Relaxed crystal structures

NaRhSnO4 (Imma), relaxed in r2SCAN:
{"group": "Imma", "cell": {"a": 6.339, "b": 6.356, "c": 8.825}, "sites": [["Na", "4e", 0, 0.25, 0.6247], ["Rh", "4c", 0.25, 0.25, 0.25], ["Sn", "4a", 0, 0, 0], ["O", "8h", 0, 0.0414, 0.233], ["O", "8i", 0.2163, 0.25, 0.0158]]}

NaAlSnO4 (P-6), relaxed in r2SCAN:
{"group": "P-6", "cell": {"a": 9.215, "c": 3.011}, "sites": [["Na", "1b", 0, 0, 0.5], ["Na", "1d", "1/3", "2/3", 0.5], ["Na", "1e", "2/3", "1/3", 0], ["Al", "3j", 0.992, 0.3462, 0], ["Sn", "3k", 0.006, 0.6503, 0.5], ["O", "3j", 0.1206, 0.5902, 0], ["O", "3j", 0.2959, 0.1824, 0], ["O", "3k", 0.8787, 0.3884, 0.5], ["O", "3k", 0.6873, 0.794, 0.5]]}

NaCoSnO4 (P-6), relaxed in r2SCAN:
{"group": "P-6", "cell": {"a": 9.16, "c": 3.023}, "sites": [["Na", "1b", 0, 0, 0.5], ["Na", "1d", "1/3", "2/3", 0.5], ["Na", "1e", "2/3", "1/3", 0], ["Co", "3j", 0.9884, 0.3498, 0], ["Sn", "3k", 0.0085, 0.6561, 0.5], ["O", "3j", 0.1207, 0.5892, 0], ["O", "3j", 0.2879, 0.1798, 0], ["O", "3k", 0.8765, 0.3885, 0.5], ["O", "3k", 0.6869, 0.7893, 0.5]]}

NaCoO2 (R-3m), no spin, relaxed in r2SCAN:
{"group": "R-3m", "cell": {"a": 2.882, "c": 15.48}, "sites": [["Na", "3a", 0, 0, 0], ["Co", "3b", 0, 0, 0.5], ["O", "6c", 0, 0, 0.2302]]}

NaCoSnO4 (P-6), no spin, relaxed in r2SCAN:
{"group": "P-6", "cell": {"a": 9.172, "c": 3.028}, "sites": [["Na", "1a", 0, 0, 0], ["Na", "1d", "1/3", "2/3", 0.5], ["Na", "1e", "2/3", "1/3", 0], ["Co", "3j", 0.9878, 0.3503, 0], ["Sn", "3k", 0.0097, 0.6569, 0.5], ["O", "3j", 0.122, 0.5899, 0], ["O", "3j", 0.2959, 0.1846, 0], ["O", "3k", 0.8779, 0.3904, 0.5], ["O", "3k", 0.6911, 0.7911, 0.5]]}

NaCoSnO4 (P3), relaxed in r2SCAN:
{"group": "P3", "cell": {"a": 9.183, "c": 3.03}, "sites": [["Na", "1a", 0, 0, 0], ["Na", "1b", "1/3", "2/3", 0.1442], ["Na", "1c", "2/3", "1/3", 0.4999], ["Co", "3d", 0.3217, 0.0167, 0.9992], ["Sn", "3d", 0.343, 0.3233, 0.5011], ["O", "3d", 0.024, 0.4579, 0.4984], ["O", "3d", 0.1488, 0.7771, 0.0008], ["O", "3d", 0.2113, 0.057, 0.4997], ["O", "3d", 0.4554, 0.2573, 0.0002]]}

NaCoSnO4 (P4122), relaxed in r2SCAN:
{"group": "P4_122", "cell": {"a": 6.116, "c": 8.659}, "sites": [["Na", "4c", 0.2514, 0.2514, 0.375], ["Co", "4a", 0, 0.2323, 0], ["Sn", "4b", 0.5, 0.2263, 0], ["O", "8d", 0.9776, 0.2323, 0.2229], ["O", "8d", 0.5512, 0.2356, 0.2408]]}

NaCoSnO4 (P21/c), relaxed in r2SCAN:
{"group": "P2_1/c", "cell": {"a": 5.966, "b": 10.73, "c": 9.108, "beta": 89.66}, "sites": [["Na", "4e", 0.1163, 0.6592, 0.76], ["Na", "4e", 0.6389, 0.6522, 0.7579], ["Co", "4e", 0.1204, 0.097, 0.4195], ["Sn", "4e", 0.6321, 0.1081, 0.4159], ["Co", "4e", 0.118, 0.6126, 0.4446], ["Sn", "4e", 0.6353, 0.6128, 0.4317], ["O", "4e", 0.111, 0.1546, 0.2072], ["O", "4e", 0.6374, 0.1577, 0.1958], ["O", "4e", 0.1147, 0.477, 0.1094], ["O", "4e", 0.633, 0.4838, 0.1223], ["O", "4e", 0.1097, 0.7837, 0.524], ["O", "4e", 0.6415, 0.7875, 0.5305], ["O", "4e", 0.1143, 0.4351, 0.419], ["O", "4e", 0.6367, 0.4195, 0.4235]]}
